Relaxed surfaces of MgPt2Al2 (P-3m1)

Miller indices refer to the conventional cell with roughly a = 4.3 Å, c = 5.2 Å. A slab's termination, or an adsorbate's site, needn't be the most stable one. Unless it was free, the lattice is the bulk crystal's, which may come from another functional.

A (01-11) slab (6 Al, 3 Mg and 6 Pt atoms), relaxed in r2SCAN:
15
Lattice="4.3106 0 0 -2.1553 6.3733 0 0 0 22.3123" pbc="T T F"
Mg 0 0.346 7.614
Al 2.155 3.788 7.674
Pt 0 5.042 7.877
Pt 2.155 1.548 8.654
Al 0 2.925 9.215
Al 0 5.701 10.239
Pt 0 0.677 10.596
Mg 2.155 2.187 11.156
Pt 0 3.696 11.716
Al 2.155 5.045 12.073
Al 0 1.448 13.097
Pt 2.155 2.825 13.659
Pt 2.155 5.704 14.436
Al 2.155 0.585 14.639
Mg 0 4.027 14.698

A (01-11) slab with CO added as an adsorbate (12 Al, 1 C, 6 Mg, 1 O and 12 Pt atoms), relaxed in r2SCAN with the first 16 atoms held:
32
Lattice="2.1553 6.3733 0 -8.6212 0 0 0 0 22.3123" pbc="T T F"
Mg -4.311 0.346 6.364
Mg 0 0.346 6.364
Al -6.466 3.788 6.424
Al -2.155 3.788 6.424
Pt -4.311 5.042 6.627
Pt 0 5.042 6.627
Pt -6.466 1.548 7.404
Pt -2.155 1.548 7.404
Al -4.311 2.925 7.965
Al 0 2.925 7.965
Al -4.311 5.701 8.989
Al 0 5.701 8.989
Pt -4.311 0.677 9.346
Pt 0 0.677 9.346
Mg -6.466 2.187 9.906
Mg -2.155 2.187 9.906
Pt -4.311 3.7 10.445
Pt 0.012 3.708 10.462
Al -2.149 5.034 10.771
Al -6.46 5.119 10.979
Al -4.304 1.477 11.838
Al -0.001 1.437 11.853
Pt -6.468 2.84 12.346
Pt -2.153 2.869 12.39
Pt -2.148 5.692 13.127
Al -6.429 0.631 13.334
Al -2.182 0.634 13.333
Mg -4.338 4.065 13.349
Mg 0.033 4.059 13.356
Pt -6.461 5.771 13.531
C -6.455 5.586 15.435
O -6.449 5.507 16.582

A (01-11) slab with CO added as an adsorbate (12 Al, 1 C, 6 Mg, 1 O and 12 Pt atoms), relaxed in r2SCAN with the first 16 atoms held:
32
Lattice="2.1553 6.3733 0 -8.6212 0 0 0 0 22.3123" pbc="T T F"
Mg -4.311 0.346 6.364
Mg 0 0.346 6.364
Al -6.466 3.788 6.424
Al -2.155 3.788 6.424
Pt -4.311 5.042 6.627
Pt 0 5.042 6.627
Pt -6.466 1.548 7.404
Pt -2.155 1.548 7.404
Al -4.311 2.925 7.965
Al 0 2.925 7.965
Al -4.311 5.701 8.989
Al 0 5.701 8.989
Pt -4.311 0.677 9.346
Pt 0 0.677 9.346
Mg -6.466 2.187 9.906
Mg -2.155 2.187 9.906
Pt -4.325 3.697 10.488
Pt 0.02 3.696 10.483
Al -6.465 5.059 10.831
Al -2.151 5.055 10.836
Al -4.299 1.468 11.844
Al -0.012 1.434 11.856
Pt -2.146 2.808 12.366
Pt -6.479 2.853 12.526
Pt -2.153 5.774 13.19
Mg -0.129 4.1 13.347
Pt -6.467 5.653 13.273
Al -6.486 0.557 13.362
Al -2.135 0.616 13.405
Mg -4.177 4.083 13.354
C -6.466 3.791 14.361
O -6.443 3.542 15.519

A (01-11) slab (12 Al, 6 Mg and 12 Pt atoms), relaxed in r2SCAN with the first 16 atoms held:
30
Lattice="2.1553 6.3733 0 -8.6212 0 0 0 0 22.3123" pbc="T T F"
Mg -4.311 0.346 6.364
Mg 0 0.346 6.364
Al -6.466 3.788 6.424
Al -2.155 3.788 6.424
Pt -4.311 5.042 6.627
Pt 0 5.042 6.627
Pt -6.466 1.548 7.404
Pt -2.155 1.548 7.404
Al -4.311 2.925 7.965
Al 0 2.925 7.965
Al -4.311 5.701 8.989
Al 0 5.701 8.989
Pt -4.311 0.677 9.346
Pt 0 0.677 9.346
Mg -6.466 2.187 9.906
Mg -2.155 2.187 9.906
Pt -4.303 3.695 10.467
Pt 0.008 3.696 10.467
Al -6.459 5.041 10.814
Al -2.148 5.041 10.813
Al -4.306 1.447 11.844
Al 0.005 1.447 11.844
Pt -6.463 2.816 12.399
Pt -2.151 2.816 12.4
Pt -6.459 5.692 13.169
Pt -2.148 5.691 13.169
Al -6.46 0.565 13.358
Al -2.149 0.565 13.359
Mg -4.306 4.014 13.447
Mg 0.004 4.014 13.448
